Relaxed structures: Nb3Ru on amorphous Al2O3

The learned potential PET-MAD made the oxide and the electrode by melting and quenching. DFT then relaxed the atoms toward forces of 0.1 eV/Å.

A periodic stack of oxide and electrode (Al58Nb54O87Ru18), relaxed in r2SCAN:
217
Lattice="10.5 0 0 0 10.5 0 0 0 27.9567" pbc="T T T"
Al 1.042 0.141 0.009
O 6.43 6.371 0.273
O 8.724 2.208 0.44
O 0.892 6.396 0.444
Al 1.575 2.753 0.503
O 8.951 8.064 0.454
Al 8.421 9.836 0.504
O 4.383 9.98 0.509
O 9.053 5.551 0.614
O 3.374 2.326 0.77
Al 4.67 1.113 0.885
O 0.214 3.734 1.117
Al 5.155 5.462 1.106
O 1.796 9.162 1.098
Al 7.517 7.351 1.197
O 6.886 8.971 1.294
O 1.047 1.223 1.462
O 3.527 6.045 1.498
Al 10.473 5.326 1.802
O 8.365 0.246 2.121
Al 8.918 1.953 2.204
O 5.705 1.068 2.374
O 5.748 4.731 2.544
Al 6.721 10.094 2.591
O 7.363 6.649 2.769
Al 2.01 9.25 2.824
O 7.625 2.998 2.867
O 1.105 5.982 2.994
Al 2.802 6.261 3.093
Al 1.044 1.104 3.227
Al 7.633 4.819 3.165
O 9.383 5.186 3.312
O 2.773 0.21 3.425
O 10.104 2.125 3.507
O 0.424 9.824 3.48
Al 6.309 2.127 3.72
O 2.748 7.908 3.718
O 6.134 9.124 3.952
Al 5.193 4.816 4.248
O 3.36 5.032 4.218
Al 6.762 7.446 4.204
Al 0.031 5.967 4.454
O 5.072 3.049 4.574
O 5.31 6.573 4.749
O 1.612 1.904 4.796
O 6.998 4.742 4.818
O 6.835 0.928 4.951
Al 0.087 9.257 5.117
Al 2.669 0.571 5.192
O 0.546 7.506 5.25
O 8.117 7.499 5.239
Al 0.06 2.769 5.26
O 0.741 4.577 5.353
Al 5.485 9.994 5.449
Al 2.471 8.068 5.575
O 8.745 2.747 5.672
O 4.289 0.835 5.821
Al 2.476 4.822 5.765
O 1.71 9.691 5.83
O 9.136 9.929 5.84
O 4.18 8.682 5.924
Al 8.27 1.051 6.252
Al 4.723 2.534 6.273
Al 7.606 3.968 6.267
O 2.981 6.483 6.437
Al 4.784 7.075 6.38
Al 8.072 8.642 6.519
O 3.281 3.54 6.652
O 6.519 9.449 6.774
O 6.204 3.161 7.026
O 8.42 4.908 7.488
O 5.963 6.465 7.464
Ru 0.059 2.035 7.855
O 8.472 7.738 7.964
Nb 2.228 3.044 8.443
Al 7.532 6.196 8.353
Nb 6.078 10.276 8.703
Nb 1.389 0.086 8.919
Nb 2.735 6.684 9.024
Nb 10.388 7.701 8.952
Nb 6.362 2.62 9.081
Nb 9.7 4.062 9.059
Nb 8.647 0.936 9.258
Ru 5.3 6.795 9.586
Ru 4.275 3.962 9.894
Nb 7.582 8.587 9.972
Nb 3.898 1.249 10.133
Ru 1.458 4.945 10.13
Ru 10.13 9.769 10.441
Nb 0.732 1.989 10.834
Ru 8.264 2.976 10.836
Nb 4.448 8.888 10.826
Nb 9.307 6.407 10.939
Nb 6.91 5.192 11.124
Nb 1.386 7.623 11.334
Ru 2.288 10.186 11.336
Nb 6.533 0.184 11.618
Nb 3.857 5.81 11.659
Ru 2.635 3.157 11.925
Nb 5.404 2.895 11.982
Nb 10.294 4.469 12.324
Nb 6.321 7.596 12.428
Ru 9.004 8.667 12.384
Nb 9.03 1.175 12.54
Nb 3.747 0.581 13.247
Nb 3.166 7.845 13.376
Ru 8.181 6.204 13.505
Ru 8.14 3.405 13.61
Nb 0.804 10.103 13.556
Nb 0.867 2.645 13.755
Nb 5.599 4.925 13.796
Nb 2.093 5.341 14.068
Nb 10.483 7.441 14.056
Ru 5.366 9.236 14.146
Nb 6.521 1.595 14.202
Nb 8.039 9.448 14.484
Nb 3.8 3.117 14.64
Nb 9.427 4.84 15.419
Nb 6.639 6.703 15.377
Nb 9.445 1.759 15.598
Nb 2.031 1.135 15.688
Nb 2.981 8.913 15.734
Nb 4.743 0.734 16.247
Nb 10.458 9.653 16.234
Nb 6.459 3.225 16.429
Nb 4.205 5.62 16.36
Nb 1.455 3.833 16.452
Nb 1.192 6.668 16.487
Ru 5.764 8.651 16.753
Nb 7.438 0.182 16.855
Nb 8.765 7.613 17.001
Ru 7.579 5.248 17.388
Ru 3.709 2.78 17.451
Ru 2.176 10.407 18.002
Nb 0.604 1.84 18.069
Ru 3.1 7.847 18.097
Nb 8.505 2.72 18.398
Nb 10.055 5.177 18.435
Ru 9.475 10.35 18.43
Nb 2.773 5.428 18.621
Nb 5.628 6.88 18.611
Nb 4.645 9.848 18.701
Nb 0.442 8.042 18.753
Nb 5.169 4.015 19.011
Nb 6.354 1.333 19.112
Nb 7.447 9.022 19.293
Al 7.592 5.434 19.889
O 9.033 3.991 20.08
O 10.386 6.626 20.094
O 2.189 5.253 20.651
O 4.626 3.601 20.951
O 6.351 1.52 21.226
Al 0.905 6.177 21.412
O 7.789 8.87 21.364
Al 5.157 7.737 21.477
Al 3.585 4.838 21.617
O 8.144 5.688 21.592
Al 6.802 10.352 21.825
Al 9.108 4.19 21.872
Al 5.638 2.821 22.186
O 3.939 6.504 22.237
Al 7.946 7.325 22.184
O 5.13 9.518 22.281
O 0.17 4.865 22.443
O 1.333 7.35 22.678
O 6.337 7.178 22.908
O 8.664 2.967 22.954
O 2.868 3.99 23.043
O 5.921 4.197 23.194
O 7.469 0.334 23.339
O 4.721 1.81 23.398
O 9.069 7.278 23.547
Al 2.878 6.84 23.649
Al 4.45 10.486 23.569
Al 1.265 4.428 23.768
Al 5.815 5.759 23.852
O 2.746 0.498 23.976
Al 8.226 1.709 24.027
Al 2.993 2.395 24.027
Al 0.241 7.297 24.235
O 1.272 2.813 24.432
O 3.222 8.412 24.541
O 1.519 5.975 24.622
O 4.303 6.137 24.733
O 0.433 9.063 24.784
Al 2.072 9.709 24.972
O 9.607 1.109 25.073
Al 8.193 7.266 25.099
O 5.251 0.063 25.179
Al 5.373 1.828 25.338
O 6.995 5.96 25.295
O 7.089 2.151 25.372
O 8.089 9.001 25.463
O 3.866 2.726 25.568
Al 0.194 2.385 25.739
Al 9.597 9.935 25.655
Al 4.27 7.534 25.758
O 9.748 6.925 25.903
Al 6.519 9.676 26.067
O 9.951 3.819 26.256
O 5.724 8.189 26.267
O 2.199 9.906 26.699
Al 6.533 5.245 26.855
O 1.148 1.734 27.04
Al 7.299 2.077 27.22
O 3.231 7.355 27.179
O 7.346 0.208 27.268
Al 3.916 3.264 27.26
O 7.461 3.894 27.298
O 5.458 1.998 27.4
O 4.909 4.717 27.446
O 9.945 10.104 27.407
O 2.385 4.213 27.528
Al 9.915 6.84 27.621
Al 9.218 3.869 27.815
Al 2.488 5.908 27.939
Al 3.121 9.001 27.913

A periodic stack of oxide and electrode (Al58Nb54O87Ru18), relaxed in r2SCAN:
217
Lattice="10.5 0 0 0 10.5 0 0 0 27.9601" pbc="T T T"
O 2.198 1.778 0.194
O 6.894 2.515 0.316
O 6.595 7.558 0.532
O 1.942 9.792 0.567
Al 1.966 7.978 0.724
Al 8.079 1.27 0.814
Al 0.095 9.968 0.874
O 3.89 8.122 1.01
O 0.201 3.2 1.146
Al 6.748 4.171 1.204
O 4.907 3.595 1.321
Al 1.327 4.687 1.265
O 2.145 6.368 1.502
Al 2.216 0.734 1.578
O 0.323 8.283 1.615
O 10.312 5.41 2.026
Al 6.936 7.259 2.291
O 0.643 0.496 2.351
O 8.503 0.859 2.422
O 7.957 3.738 2.397
Al 9.652 3.811 2.372
O 6.442 5.573 2.373
O 3.494 1.371 2.553
Al 3.809 3.141 2.68
O 2.438 4.254 2.706
Al 10.297 7.027 2.7
Al 4.234 8.299 2.741
O 8.556 7.349 3.021
O 5.951 8.535 3.055
Al 2.497 5.973 3.185
Al 9.883 1.126 3.44
O 3.965 6.775 3.689
O 10.13 2.905 3.825
O 3.479 9.503 3.754
Al 7.214 4.677 3.892
O 1.11 6.754 3.943
Al 3.951 0.914 4.242
O 4.05 2.796 4.411
O 8.84 5.222 4.577
O 5.678 0.544 4.703
Al 6.114 9.339 4.698
O 6.72 3.326 4.78
O 6.618 6.262 4.827
Al 8.264 6.983 4.848
O 9.855 0.301 5.004
Al 9.977 4.041 5.22
O 7.663 8.747 5.15
Al 4.949 6.592 5.252
O 9.8 7.649 5.548
Al 3.192 9.14 5.567
O 3.018 0.41 5.679
Al 6.458 1.93 5.721
O 4.893 8.392 5.706
Al 9.213 9.314 5.714
Al 0.864 6.817 5.767
O 0.754 5.054 5.968
O 4.135 5.282 6.029
Al 3.987 3.53 6.06
O 2.069 8.006 6.264
O 7.832 1.22 6.537
O 10.012 2.963 6.569
Al 9.65 1.217 6.668
O 2.438 2.966 6.713
O 5.152 2.431 6.863
Al 2.538 1.216 7.205
O 0.776 0.849 7.347
Al 0.951 3.834 7.425
O 9.25 9.806 7.373
Ru 3.962 6.328 8.073
Nb 5.388 8.969 8.298
Nb 7.409 0.043 8.39
Nb 2.257 8.091 8.73
Nb 5.357 1.679 8.864
Nb 9.666 8.456 8.936
Ru 10.331 5.862 9.243
Nb 7.772 6.217 9.161
Ru 3.466 10.355 9.196
Nb 0.946 0.647 9.364
Ru 7.287 3.52 9.431
Nb 5.143 4.698 9.569
Nb 2.343 5.247 9.714
Ru 0.926 3.068 9.921
Nb 4.551 7.509 10.536
Nb 8.254 1.032 10.628
Nb 7.534 8.626 10.593
Nb 3.274 2.371 10.749
Nb 9.272 3.968 10.877
Ru 10.492 9.439 10.995
Nb 5.587 0.13 11.245
Ru 1.758 7.18 11.221
Nb 6.869 5.974 11.554
Nb 9.724 6.761 11.603
Nb 2.815 9.828 11.685
Nb 6.457 3.147 11.858
Nb 3.946 4.895 12.038
Nb 0.426 1.383 12.152
Nb 1.085 4.493 12.488
Nb 5.484 8.471 12.909
Ru 8.889 2.322 13.048
Nb 8.536 9.923 13.032
Ru 2.519 2.229 13.219
Nb 2.871 7.278 13.47
Nb 0.658 8.811 13.511
Nb 8.632 4.896 13.627
Ru 8.23 7.443 13.633
Ru 6.56 0.873 13.668
Nb 5.723 5.672 13.944
Nb 4.762 2.694 13.992
Nb 3.773 10.186 14.45
Ru 0.499 0.557 14.568
Nb 2.785 4.746 14.772
Nb 0.235 3.155 14.919
Nb 0.277 6.157 15.186
Nb 7.208 3.288 15.273
Nb 6.538 9.177 15.37
Nb 8.565 0.906 15.663
Nb 4.364 7.356 15.742
Nb 9.37 8.62 15.789
Nb 2.82 1.859 15.916
Nb 7.54 6.263 16.191
Nb 1.598 8.944 16.219
Nb 4.813 4.487 16.512
Nb 5.643 1.465 16.559
Ru 9.191 4.004 16.756
Ru 2.421 6.548 17.288
Nb 4.09 9.567 17.308
Nb 1.742 4.061 17.401
Nb 0.295 1.447 17.534
Ru 6.93 9.858 17.643
Nb 10.385 6.624 17.808
Ru 5.768 7.09 17.872
Ru 9.697 9.734 18.121
Ru 2.674 0.936 18.223
Nb 6.967 4.49 18.192
Nb 8.012 1.803 18.331
Nb 4.53 2.781 18.709
Nb 8.015 7.904 18.764
Nb 1.488 9.247 18.975
Nb 9.991 3.812 19.077
Nb 4.127 5.387 19.113
Al 3.149 0.607 20.621
O 7.429 0.879 20.822
O 4.754 2.201 20.793
O 7.761 8.4 20.804
O 1.943 9.751 20.98
O 10.155 3.489 21.127
Al 8.778 2.241 21.174
O 4.364 4.837 21.224
Al 8.549 9.964 21.355
O 9.866 0.837 21.492
Al 5.823 1.033 21.544
O 4.568 10.232 21.538
O 2.322 1.95 21.603
Al 3.639 3.245 21.736
Al 7.252 7.175 21.905
Al 0.583 10.189 21.946
O 5.42 7.362 21.998
Al 1.044 3.089 22.066
O 9.95 8.883 22.204
O 7.049 5.383 22.327
O 2.183 4.394 22.397
Al 5.28 5.651 22.408
Al 4.542 8.798 22.548
O 8.249 2.687 22.952
O 8.037 10.175 23.124
O 6.002 1.515 23.204
Al 7.996 4.369 23.466
O 7.833 7.55 23.524
O 4.031 3.128 23.555
O 3.113 8.681 23.645
O 1.01 0.049 23.654
O 0.532 2.834 23.756
Al 9.099 8.811 23.787
Al 3.1 4.59 23.872
Al 7.632 1.182 23.994
O 5.487 9.082 24.046
O 4.597 5.578 24.075
O 9.413 5.009 24.344
Al 1.615 9.11 24.471
Al 0.301 1.335 24.617
Al 5.048 2.079 24.631
O 0.116 8.224 24.764
Al 6.783 8.195 24.81
Al 0.35 4.186 24.864
O 7.11 4.446 25.044
O 9.172 0.937 25.136
O 1.923 5.051 25.101
Al 4.07 9.539 25.067
O 3.909 0.827 25.158
O 6.517 1.23 25.516
O 8.145 9.042 25.513
Al 5.501 5.18 25.655
O 6.399 6.853 25.941
O 2.468 9.568 25.948
O 1.276 1.633 26.012
Al 8.598 4.712 26.111
O 4.908 3.487 26.156
O 10.031 3.65 26.382
Al 10.395 7.699 26.446
O 5.137 9.11 26.537
Al 8.858 10.356 26.579
Al 2.771 0.798 26.673
Al 2.457 5.689 26.733
O 9.146 6.463 26.661
Al 5.944 0.197 26.843
O 4.183 6.174 26.825
O 1.487 7.17 27.075
Al 7.54 6.714 27.301
O 9.987 9.159 27.313
Al 0.65 2.567 27.5
O 4.571 1.026 27.597
O 1.862 4.338 27.612
O 7.382 4.986 27.635
Al 4.955 7.664 27.59
Al 5.147 2.671 27.748
O 7.434 10.456 27.728
O 9.724 1.016 27.916

A periodic stack of oxide and electrode (Al58Nb54O87Ru18), relaxed in r2SCAN:
217
Lattice="10.5 0 0 0 10.5 0 0 0 28.3458" pbc="T T T"
O 8.564 8.33 0.155
O 0.681 0.79 0.316
O 6.116 0.108 0.408
O 8.36 1.892 0.495
O 5.888 7.393 0.464
Al 6.779 8.91 0.474
Al 6.598 5.829 0.578
Al 9.599 7.064 0.771
Al 9.877 1.492 1.246
Al 3.583 6.074 1.185
Al 2.171 1.404 1.338
O 5.092 4.977 1.272
O 8.178 6.139 1.532
Al 2.046 8.721 1.465
O 0.594 7.601 1.709
Al 7.196 0.88 1.762
O 3.206 2.713 2.024
O 6.123 2.214 2.136
Al 4.893 3.373 2.219
O 3.366 7.668 2.155
O 7.168 9.533 2.218
O 2.366 5.215 2.278
O 2.314 10.32 2.281
O 0.681 2.1 2.434
O 8.947 0.896 2.644
Al 1.217 6.38 2.934
Al 8.424 5.911 3.217
O 10.18 5.62 3.295
Al 2.558 3.588 3.435
Al 10.183 1.332 3.792
O 4.322 4.066 3.779
Al 7.119 8.985 3.876
Al 2.37 0.206 4.032
O 8.115 4.335 3.952
Al 3.767 7.833 3.978
O 8.184 7.413 4.111
O 5.612 8.04 4.167
O 1.854 7.359 4.252
O 2.785 1.864 4.478
Al 10.042 4.342 4.547
O 0.647 0.049 4.596
O 1.407 4.345 4.656
O 3.459 9.499 4.71
O 9.971 2.596 4.954
O 7.456 10.317 4.968
Al 4.579 4.804 5.32
O 4.063 6.497 5.251
O 5.548 1.961 5.678
Al 7.62 4.219 5.675
O 6.199 5.268 5.831
Al 8.716 7.133 5.822
Al 5.68 7.203 5.783
Al 3.87 2.037 5.915
O 9.125 5.348 5.933
Al 1.312 7.425 5.923
O 10.143 8.127 5.968
Al 6.95 1.055 6.12
Al 0.281 9.807 6.218
O 3.522 3.782 6.321
Al 1.863 4.385 6.404
O 7.978 2.632 6.462
O 7.239 7.722 6.527
O 1.832 8.966 6.621
Al 3.519 9.521 6.552
Al 9.743 2.318 6.788
O 1.592 6.043 6.915
O 4.913 8.494 6.912
O 3.349 0.719 6.984
O 10.118 0.617 7.15
O 0.72 3.278 7.125
O 6.951 0.107 7.668
Al 6.545 8.846 7.808
Nb 2.735 0.68 9.066
Nb 1.466 6.249 9.097
Nb 0.869 3.611 9.176
Nb 4.287 7.081 9.314
Nb 10.401 0.615 9.401
Nb 9.347 5.847 9.519
Ru 1.857 8.772 9.611
Nb 7.626 0.324 9.687
Ru 6.93 7.493 9.807
Nb 6.486 4.875 9.989
Ru 9.311 8.852 9.957
Ru 9.297 3.028 10.312
Nb 4.513 1.646 10.404
Nb 3.687 4.447 10.53
Nb 4.929 9.393 10.559
Nb 6.931 2.647 11.318
Nb 1.605 2.152 11.529
Nb 0.82 4.877 11.607
Nb 2.238 10.058 11.706
Nb 2.731 7.178 11.786
Nb 0.056 7.729 11.793
Nb 8.302 5.804 11.856
Nb 5.286 6.777 11.871
Nb 7.697 8.662 12.11
Nb 9.526 0.712 12.301
Ru 6.452 0.377 12.395
Nb 9.295 3.543 13.017
Nb 4.213 2.075 13.086
Ru 3.214 4.602 13.131
Nb 5.869 4.485 13.201
Nb 4.7 9.187 13.509
Ru 1.123 3.019 13.986
Ru 2.213 8.326 14.043
Nb 2.132 0.427 14.121
Nb 0.866 5.893 14.114
Ru 6.436 7.222 14.078
Nb 7.234 2.295 14.186
Nb 10.334 8.923 14.339
Nb 8.763 6.65 14.578
Nb 7.582 9.848 14.621
Nb 4.038 6.359 14.818
Ru 5.041 0.768 15.123
Nb 9.955 1.074 15.141
Nb 4.741 3.397 15.885
Nb 9.776 3.595 15.956
Nb 6.969 4.91 16.085
Nb 2.185 2.105 16.256
Ru 3.888 8.946 16.262
Nb 2.059 4.75 16.435
Nb 1.644 7.297 16.51
Nb 6.322 7.989 16.519
Nb 7.373 1.645 16.614
Nb 9.178 9.227 16.941
Nb 1.609 9.929 16.921
Nb 9.619 6.179 17.079
Nb 4.502 6.182 17.494
Nb 4.565 0.458 17.723
Nb 10.101 1.231 17.917
Ru 3.517 3.488 18.36
Ru 0.713 3.735 18.399
Ru 2.148 1.184 18.631
Nb 5.906 3.341 18.622
Nb 8.679 3.569 18.638
Ru 7.199 5.801 18.605
Nb 7.29 0.444 18.759
Ru 8.105 8.201 18.885
Ru 2.877 8.354 18.889
Nb 5.476 8.354 19.155
Nb 0.356 8.435 19.297
Nb 2.158 5.891 19.367
Ru 10.049 6.1 19.552
O 7.304 2.205 19.863
Nb 5.259 5.691 20.103
Al 8.522 9.437 21.008
O 10.325 9.6 21.003
O 3.24 5.635 21.074
Al 8.038 2.044 21.453
O 9.573 2.687 21.637
Al 3.611 8.479 21.56
O 2.913 10.097 21.709
O 1.513 1.59 21.816
Al 1.16 10.347 21.793
O 7.699 0.335 21.929
O 5.073 1.182 21.87
Al 9.623 7.015 21.879
O 5.491 8.829 21.89
O 6.371 5.911 21.998
O 3.658 3.145 22.128
Al 3.268 1.319 22.181
O 7.032 3.286 22.196
O 8.232 8.145 22.298
Al 5.364 2.832 22.397
Al 2.96 4.702 22.511
Al 6.569 7.563 22.519
Al 6.048 10.405 22.519
Al 0.484 2.794 22.563
O 9.099 5.495 22.841
O 1.237 4.419 22.909
Al 7.484 4.826 22.888
O 0.371 7.216 23.308
O 3.166 7.851 23.341
O 0.896 9.907 23.479
Al 0.121 5.534 23.755
O 3.924 5.223 23.906
O 3.119 1.105 23.991
O 5.473 2.739 24.135
O 6.027 7.479 24.229
Al 1.549 8.311 24.181
O 5.731 10.438 24.226
O 0.397 2.227 24.256
Al 1.522 0.632 24.629
O 6.999 4.825 24.572
Al 4.221 6.903 24.601
Al 4.609 1.413 24.934
Al 4.971 4.188 25.098
O 10.415 4.965 25.388
Al 6.711 6.321 25.437
O 1.885 9.499 25.649
O 1.83 6.94 25.675
Al 5.511 9.421 25.685
Al 0.212 3.099 25.82
O 3.871 2.953 25.87
O 4.228 8.202 25.9
O 5.125 5.755 25.984
O 8.305 6.813 26.066
O 1.326 1.408 26.3
O 4.67 0.348 26.364
O 9.906 9.576 26.536
O 9.163 3.324 26.66
Al 9.051 5.226 26.68
Al 8.564 8.538 26.725
O 6.886 9.04 26.697
Al 2.705 8.109 26.764
Al 2.628 2.508 26.945
O 1.513 3.882 26.965
Al 1.396 5.702 26.964
Al 0.897 10.235 27.142
O 6.109 2.514 27.286
Al 7.696 3.008 27.635
O 7.532 4.843 27.738
Al 5.12 1.2 27.828
O 10.278 6.018 27.812
O 2.722 6.454 27.998
O 2.03 9.087 28.101
O 3.329 1.548 28.245

A periodic stack of oxide and electrode (Al58Nb54O87Ru18), relaxed in r2SCAN:
217
Lattice="10.5 0 0 0 10.5 0 0 0 27.688" pbc="T T T"
O 8.116 0.183 0.255
Al 4.773 4.999 0.379
O 5.303 3.227 0.508
Al 7.466 6.978 0.506
O 5.701 6.435 0.678
O 8.155 2.59 0.768
O 3.054 5.093 0.865
O 4.459 0.61 1.035
O 3.535 8.444 1.038
Al 1.849 7.524 1.079
Al 2.779 10.101 1.152
O 0.431 6.274 1.265
O 6.592 8.589 1.397
Al 0.637 1.985 1.476
O 1.161 9.13 1.58
Al 6.723 3.078 1.652
Al 8.348 0.94 1.844
Al 5.032 7.877 1.849
O 1.449 3.397 1.948
O 2.087 1.031 1.992
O 8.449 7.092 2.006
Al 1.992 5.023 2.43
O 6.751 1.45 2.502
O 6.6 4.52 2.528
O 9.861 1.613 2.644
O 2.457 6.776 2.636
O 8.828 9.859 2.602
Al 5.207 0.606 2.666
Al 7.731 8.535 2.717
Al 9.826 6.263 2.859
Al 0.004 9.34 2.879
Al 2.675 2.417 3.143
O 5.056 9.455 3.279
O 3.294 4.117 3.414
O 5.044 6.87 3.433
O 4.29 1.684 3.7
O 0.563 5.246 3.67
Al 6.583 5.66 3.815
O 10.157 7.827 3.806
Al 3.303 7.166 4.104
Al 10.433 1.349 4.343
O 8.337 5.945 4.281
O 7.3 8.265 4.428
O 0.419 10.174 4.351
O 1.526 2.092 4.475
O 2.414 8.533 4.748
Al 5.817 9.127 4.898
Al 3.999 4.544 4.987
O 5.737 4.962 5.221
Al 8.856 7.399 5.195
O 6.243 0.281 5.32
O 2.853 5.875 5.268
Al 1.069 5.403 5.365
Al 0.628 8.692 5.441
Al 4.826 1.657 5.494
O 9.195 1.823 5.522
O 3.724 3.128 5.952
O 9.357 8.905 6.038
O 3.405 0.711 6.088
Al 7.571 1.25 6.08
O 6.338 2.517 6.084
O 0.128 6.755 6.103
Al 3.117 9.489 6.117
Al 2.163 2.262 6.153
O 0.917 3.899 6.225
O 4.679 8.587 6.166
Al 6.65 4.177 6.634
O 8.477 4.079 6.777
Al 9.996 3.005 6.892
O 1.526 9.289 6.889
O 0.833 1.621 7.185
O 8.034 0.452 7.617
Al 8.839 9.261 7.678
Nb 4.868 7.863 8.308
Nb 0.017 6.596 8.353
Nb 8.371 4.389 8.842
Nb 1.462 8.725 8.816
Nb 5.593 5.247 9.016
Nb 1.38 1.376 9.111
Nb 7.554 7.173 9.189
Nb 6.597 10.154 9.159
Ru 4.033 1.296 9.281
Ru 2.55 6.344 9.304
Nb 3.277 3.726 9.363
Nb 8.974 1.586 9.452
Nb 0.382 4.3 9.91
Nb 6.24 2.739 9.957
Nb 9.476 8.809 10.245
Nb 3.716 9.368 10.179
Ru 9.249 6.041 11.056
Nb 4.316 6.524 11.187
Nb 6.492 8.456 11.295
Nb 6.829 5.26 11.55
Nb 1.4 7.306 11.456
Nb 3.252 1.478 11.644
Ru 2.555 4.607 11.596
Nb 5.84 0.78 11.742
Nb 0.811 10.044 11.721
Nb 0.703 2.384 11.761
Nb 8.602 3.264 11.821
Nb 8.529 0.316 11.95
Ru 4.966 3.569 12.31
Nb 3.763 9.077 12.909
Nb 0.247 5.128 12.984
Nb 9.142 7.865 13.022
Ru 5.885 6.93 13.378
Nb 3.134 6.068 13.77
Ru 8.254 5.118 13.948
Nb 6.66 9.541 13.912
Ru 1.186 8.413 13.991
Nb 1.875 0.604 14.1
Nb 2.478 3.295 14.092
Nb 4.792 1.492 14.245
Nb 7.406 1.92 14.264
Nb 10.01 2.221 14.29
Nb 5.76 4.5 14.562
Ru 9.13 9.908 14.678
Ru 0.718 4.764 15.408
Ru 4.115 9.422 15.351
Nb 7.187 7.138 15.674
Ru 4.669 6.787 15.908
Nb 9.983 6.94 16.015
Nb 2.16 7.261 16.132
Nb 8.469 4.184 16.282
Nb 0.855 10.084 16.34
Nb 3.541 1.275 16.545
Nb 6.257 10.382 16.486
Nb 3.368 4.351 16.589
Ru 8.67 1.413 16.677
Ru 6.038 2.669 16.697
Nb 0.825 2.496 16.794
Nb 8.69 9.119 17.201
Nb 5.91 5.136 17.61
Ru 3.088 9.002 17.811
Nb 0.685 5.307 18.162
Nb 5.665 7.784 18.162
Ru 3.105 6.138 18.281
Nb 8.271 6.447 18.305
Nb 10.06 0.508 18.7
Ru 2.189 3.259 18.689
Nb 0.888 8.338 18.787
Ru 5.41 10.323 18.774
Nb 2.477 0.651 18.913
Nb 4.767 2.74 18.935
Nb 7.196 1.53 19.005
O 9.67 5.697 19.588
Al 7.697 9.168 19.722
O 10.109 0.762 20.779
O 0.991 8.29 20.895
O 7.562 2.16 21.038
O 2.503 0.313 21.07
Al 0.847 10.055 21.129
Al 9.298 5.161 21.244
Al 3.421 1.87 21.333
O 4.883 3.171 21.337
O 7.487 4.839 21.294
O 8.152 8.967 21.377
Al 9.185 1.915 21.643
O 9.98 3.486 21.612
O 0.677 5.775 21.879
O 2.486 3.277 22.024
Al 6.563 3.429 21.954
O 5.909 7.455 21.953
Al 1.8 7.197 22.118
Al 1.005 4.089 22.277
Al 3.954 4.316 22.441
O 3.279 5.945 22.363
O 3.208 8.417 22.385
Al 7.098 6.163 22.601
Al 6.995 8.778 22.62
O 8.899 6.011 22.794
Al 4.415 7.228 22.85
O 1.049 10.271 22.936
O 3.844 1.067 23.015
Al 2.869 10.052 22.961
O 5.782 4.972 23.069
O 9.132 1.213 23.316
O 6.478 10.198 23.411
O 6.463 2.403 23.59
Al 10.339 6.1 23.808
O 1.036 7.441 23.894
O 7.315 7.589 23.923
Al 7.463 0.974 23.962
O 0.563 4.409 23.952
Al 0.079 0.543 24.148
O 4.091 3.66 24.146
Al 4.776 2.034 24.165
O 4.778 6.896 24.59
O 2.953 9.42 24.73
Al 5.047 5.088 24.868
O 0.8 1.935 25.038
Al 1.418 8.494 25.337
Al 0.142 3.56 25.398
Al 6.364 7.488 25.396
O 9.663 5.97 25.456
O 0.443 10.012 25.555
O 7.863 0.679 25.662
O 6.647 5.504 25.653
O 4.692 1.247 25.806
O 8.93 3.309 25.897
Al 4.084 10.012 25.932
Al 8.273 5.009 26.067
O 5.617 9.18 26.11
O 4.117 4.81 26.396
Al 1.351 0.986 26.485
O 0.89 4.529 26.704
O 7.629 7.975 26.683
Al 7.264 9.736 26.744
O 1.27 7.461 26.859
Al 8.686 1.729 26.984
O 2.643 2.449 27.094
Al 2.55 4.22 27.095
O 2.658 10.376 27.053
Al 10.462 6.094 27.173
Al 4.291 1.894 27.482
O 0.015 1.53 27.561
O 8.635 5.665 27.644
